Relaxed structures: Pm-3m LuPd(110) on P63/mmc MnSb(10-10)

3 cells of LuPd(110) on 2 of MnSb(10-10), with [1-11] along [0001]; the film is strained by −0.8% and −2.0% in the plane and +1.7% along its normal. The learned potential PET-MAD placed the film on the substrate, for up to three pairs of terminations. DFT then relaxed up to 6 Å on each side of the interface, with the rest of the substrate held and the rest of the film rigid, and the same atoms of each slab alone.

The strained slab of Pm-3m LuPd(110) alone (15 Lu and 15 Pd atoms), relaxed in r2SCAN+rVV10:
30
Lattice="0 5.7632 0 -8.2493 0 0 0 0 23.04" pbc="T T F"
Lu -6.851 0.926 6.649
Lu -1.351 2.848 6.649
Lu -4.101 4.769 6.649
Pd -4.102 1.886 6.92
Pd -6.851 3.807 6.92
Pd -1.352 5.729 6.92
Pd -8.225 1.887 9.026
Pd -2.726 3.808 9.026
Pd -5.476 5.729 9.027
Lu -2.725 0.927 9.121
Lu -5.475 2.848 9.121
Lu -8.225 4.769 9.121
Lu -6.849 0.927 11.521
Pd -4.1 1.888 11.521
Lu -1.35 2.848 11.521
Pd -6.849 3.809 11.521
Lu -4.1 4.769 11.521
Pd -1.35 5.73 11.521
Lu -2.729 0.919 13.903
Lu -5.479 2.84 13.903
Lu -8.229 4.761 13.903
Pd -8.23 1.88 14.06
Pd -2.731 3.801 14.06
Pd -5.481 5.723 14.06
Pd -4.113 1.873 16.154
Pd -6.862 3.794 16.154
Pd -1.363 5.715 16.154
Lu -6.861 0.917 16.446
Lu -1.361 2.838 16.446
Lu -4.111 4.759 16.446
